Relaxed surfaces of RhMo2O6 (P42/mnm)

Miller indices refer to the conventional cell with roughly a = 4.8 Å, c = 8.6 Å. A slab's termination, or an adsorbate's site, needn't be the most stable one. Unless it was free, the lattice is the bulk crystal's, which may come from another functional.

A (101) slab (12 Mo, 36 O and 6 Rh atoms), relaxed in r2SCAN:
54
Lattice="4.7325 0 0 0 9.9296 0 0 0 26.0921" pbc="T T F"
O 2.05 0.625 6.294
O 0.311 5.585 6.288
O 3.673 3.377 7.308
O 3.428 8.344 7.306
Mo 4.595 4.829 7.722
Mo 2.505 9.795 7.724
Rh 2.416 2.704 8.733
O 1.375 4.45 8.726
Rh 4.685 7.668 8.733
O 0.995 9.413 8.73
O 3.5 0.991 8.828
O 3.601 5.955 8.826
O 1.104 2.022 10.043
O 1.265 6.986 10.042
Mo 0.045 0.396 10.395
Mo 2.324 5.361 10.394
O 3.525 3.655 10.488
O 3.576 8.619 10.49
O 1.068 4.568 11.523
O 1.3 9.533 11.525
Mo 0.045 2.736 11.566
Mo 2.323 7.7 11.566
O 3.654 1.146 11.768
O 3.447 6.11 11.767
O 1.367 2.254 12.905
O 1 7.219 12.905
Rh 2.367 0.454 13.046
Rh 0.001 5.418 13.046
O 3.734 3.618 13.187
O 3.366 8.583 13.187
O 1.287 4.727 14.324
O 1.081 9.692 14.325
Mo 2.411 3.136 14.526
Mo 4.689 8.102 14.527
O 3.434 1.304 14.569
O 3.666 6.269 14.567
O 1.158 2.217 15.604
O 1.21 7.183 15.602
Mo 4.69 0.512 15.698
Mo 2.411 5.476 15.697
O 3.47 3.851 16.05
O 3.631 8.816 16.05
O 1.133 4.882 17.264
O 1.235 9.847 17.266
O 3.741 1.423 17.366
Rh 0.05 3.169 17.359
O 3.361 6.389 17.362
Rh 2.319 8.134 17.36
Mo 2.229 1.043 18.37
Mo 0.139 6.007 18.368
O 1.307 2.496 18.784
O 1.062 7.458 18.786
O 2.678 0.287 19.804
O 4.417 5.247 19.798

A (110) slab (16 Mo, 48 O and 8 Rh atoms, net moment 4.4 μB), relaxed in r2SCAN:
72
Lattice="6.6927 0 0 0 8.7293 0 0 0 27.4479" pbc="T T F"
O 0 2.811 7.138
O 0 5.921 7.133
O 0 0 7.397
Mo 0 1.579 8.415
Mo 0 7.149 8.414
O 2.051 1.637 8.537
O 4.642 1.637 8.537
Rh 0 4.366 8.495
O 2.014 4.364 8.527
O 4.679 4.364 8.527
O 2.049 7.092 8.537
O 4.643 7.092 8.537
Rh 3.346 8.727 8.569
Mo 3.346 2.992 9.021
Mo 3.346 5.737 9.023
O 0 0.003 9.808
O 0 2.819 10.04
O 0 5.908 10.037
O 3.346 0.001 10.695
O 3.346 2.907 10.796
O 3.346 5.818 10.798
Rh 0 0.001 11.817
Mo 0 2.99 11.927
Mo 0 5.74 11.927
O 1.431 1.49 11.976
O 5.262 1.49 11.976
O 1.425 7.245 11.973
O 5.267 7.245 11.973
O 1.387 4.365 12.1
O 5.306 4.365 12.1
Mo 3.346 1.262 12.184
Mo 3.346 7.463 12.186
Rh 3.346 4.363 12.267
O 3.346 2.807 13.551
O 3.346 5.919 13.551
O 3.346 8.728 13.653
O 0 8.728 13.795
O 0 2.807 13.897
O 0 5.919 13.896
Rh 0 4.363 15.181
Mo 0 1.262 15.264
O 1.959 4.365 15.347
O 4.734 4.365 15.347
Mo 0 7.463 15.262
O 1.915 1.49 15.471
O 4.777 1.49 15.471
Mo 3.346 2.99 15.521
Mo 3.346 5.74 15.521
O 1.921 7.245 15.475
O 4.772 7.245 15.475
Rh 3.346 0.001 15.631
O 0 5.818 16.649
O 0 2.907 16.652
O 0 0.001 16.753
O 3.346 2.819 17.408
O 3.346 5.908 17.41
O 3.346 0.003 17.64
Mo 0 2.992 18.427
Mo 0 5.737 18.425
O 1.295 1.637 18.911
O 5.398 1.637 18.911
O 1.332 4.364 18.921
O 5.361 4.364 18.921
O 1.297 7.092 18.91
O 5.396 7.092 18.91
Rh 0 8.727 18.879
Mo 3.346 1.579 19.033
Rh 3.346 4.366 18.953
Mo 3.346 7.149 19.034
O 3.346 0 20.051
O 3.346 2.811 20.31
O 3.346 5.921 20.314

A (210) slab (24 Mo, 72 O and 12 Rh atoms, net moment 1.1 μB), relaxed in r2SCAN with the first 48 atoms held:
108
Lattice="8.7293 0 0 0 10.5822 0 0 0 28.0094" pbc="T T F"
O 1.511 2.897 11.525
O 4.365 2.891 11.523
O 7.218 2.897 11.525
O 0 7.855 11.687
O 2.854 7.853 11.692
O 5.876 7.853 11.692
Rh 0 4.233 11.97
Mo 3.022 4.233 11.97
Mo 5.707 4.233 11.97
O 2.854 0.613 12.248
O 5.876 0.613 12.248
O 0 0.611 12.254
O 1.511 5.569 12.416
O 4.365 5.575 12.417
O 7.218 5.569 12.416
Mo 1.343 7.408 13.028
Rh 4.365 7.408 13.028
Mo 7.386 7.408 13.028
O 1.511 9.246 13.641
O 4.365 9.24 13.639
O 7.218 9.246 13.641
O 0 3.622 13.803
O 2.854 3.62 13.809
O 5.876 3.62 13.809
Rh 0 0 14.087
Mo 3.022 0 14.087
Mo 5.707 0 14.087
O 0 6.96 14.37
O 2.854 6.962 14.364
O 5.876 6.962 14.364
O 1.511 1.336 14.532
O 4.365 1.342 14.534
O 7.218 1.336 14.532
Mo 1.343 3.175 15.145
Rh 4.365 3.175 15.145
Mo 7.386 3.175 15.145
O 1.511 5.013 15.758
O 4.365 5.007 15.756
O 7.218 5.013 15.758
O 0 9.971 15.919
O 2.854 9.969 15.925
O 5.876 9.969 15.925
Rh 0 6.349 16.203
Mo 3.022 6.349 16.203
Mo 5.707 6.349 16.203
O 0 2.727 16.487
O 2.854 2.729 16.481
O 5.876 2.729 16.481
O 7.05 1.328 6.738
O 1.618 1.372 6.746
O 5.783 5.8 7.328
O 4.322 1.031 7.373
Rh 8.675 2.395 7.541
O 2.807 5.694 7.646
O 8.623 5.775 7.589
Mo 5.859 2.029 7.826
Mo 2.801 2.088 7.832
O 4.346 3.373 7.816
O 1.515 3.541 8.14
O 7.072 3.555 8.14
Mo 7.004 5.455 8.554
Mo 1.35 5.447 8.666
Rh 4.377 5.258 8.755
O 1.531 7.383 9.231
O 7.103 7.357 9.219
O 4.353 7.165 9.267
O 8.716 1.496 9.504
O 5.899 1.535 9.6
O 2.81 1.556 9.597
Rh 8.694 8.598 9.721
O 0.093 4.983 10.031
Mo 3.005 8.426 9.99
Mo 5.669 8.434 10.001
O 4.333 9.863 10.006
O 2.874 4.887 10.117
O 5.879 4.902 10.111
O 1.543 9.847 10.208
O 7.135 9.857 10.209
Mo 1.296 1.08 10.903
Rh 4.355 1.056 10.9
Mo 7.433 1.085 10.909
O 1.497 7.633 16.599
O 4.355 7.691 16.607
O 7.194 7.657 16.61
Mo 1.389 9.477 17.311
Rh 4.372 9.497 17.251
Mo 7.042 9.43 17.422
O 1.553 0.799 18.03
O 2.788 5.64 17.973
O 5.915 5.649 17.988
O 4.35 0.689 18.141
O 7.07 0.771 18.073
Mo 3.042 2.135 18.174
Mo 5.626 2.152 18.169
O 8.705 5.829 18.332
O 2.77 9.053 18.374
O 8.654 9.136 18.371
Rh 8.687 1.989 18.526
O 5.828 8.936 18.62
O 1.598 3.226 19.022
O 7.053 3.212 19.072
O 4.332 3.288 19.114
Rh 4.351 5.554 19.311
Mo 1.496 5.094 19.435
Mo 7.176 5.091 19.449
O 8.708 4.837 20.528
O 2.649 5.744 20.571
O 6.025 5.722 20.6

A (111) slab (16 Mo, 48 O and 8 Rh atoms, net moment 1.7 μB), relaxed in r2SCAN with the first 27 atoms held:
72
Lattice="6.6927 0 0 3.3464 9.3487 0 0 0 27.6111" pbc="T T F"
O 3.346 6.261 11.431
Mo 6.693 2.934 11.67
O 6.693 9.113 11.963
O 5.284 4.344 12.21
O 8.101 4.344 12.21
Mo 3.346 4.501 12.271
O 3.346 8.924 12.458
Rh 6.693 5.755 12.751
O 3.346 2.586 13.045
Mo 3.346 7.009 13.232
O 5.284 7.166 13.292
O 8.101 7.166 13.292
O 6.693 2.397 13.539
Mo 6.693 8.577 13.833
O 3.346 5.249 14.072
O 1.932 0.482 14.313
O 4.761 0.482 14.313
Rh 6.693 0.482 14.313
O 6.693 5.064 14.555
Mo 3.346 1.736 14.794
O 3.346 7.916 15.088
O 1.938 3.146 15.335
O 4.755 3.146 15.335
Mo 6.693 3.304 15.395
O 6.693 7.726 15.582
Rh 3.346 4.557 15.876
O 6.693 1.389 16.169
O 6.693 4.868 7.137
O 1.977 3.034 7.949
O 4.716 3.034 7.949
Rh 6.693 3.007 7.852
O 6.693 7.331 8.388
Mo 3.346 3.894 8.669
Mo 6.693 5.361 8.845
O 6.693 1.247 8.914
O 2.068 5.459 8.937
O 4.624 5.459 8.937
O 3.346 0.626 9.586
Rh 3.346 6.899 9.604
Mo 6.693 8.224 9.939
O 6.693 3.861 10.106
O 4.678 8.357 10.069
O 8.707 8.357 10.069
O 3.346 3.454 10.45
Mo 6.693 0.509 10.498
O 6.693 6.528 10.833
O 1.407 1.648 11.26
Rh 3.346 1.618 11.299
O 5.286 1.648 11.26
Mo 6.693 5.735 16.325
O 4.785 5.961 16.403
O 8.6 5.961 16.403
O 3.346 1.209 16.707
Mo 3.346 7.374 16.968
O 6.693 4.026 17.249
Rh 6.693 8.636 17.433
O 4.765 8.625 17.472
O 8.62 8.625 17.472
Mo 6.693 0.562 17.77
O 3.346 3.826 17.822
O 6.693 6.737 18.18
O 1.379 1.727 18.607
O 5.314 1.727 18.607
O 3.346 6.459 18.595
Mo 3.346 1.682 18.71
Rh 6.693 3.299 19.283
O 3.346 0.019 19.357
Mo 3.346 4.743 19.429
Mo 6.693 5.839 19.783
O 3.346 2.8 20.11
O 5.056 4.955 20.255
O 8.33 4.955 20.255
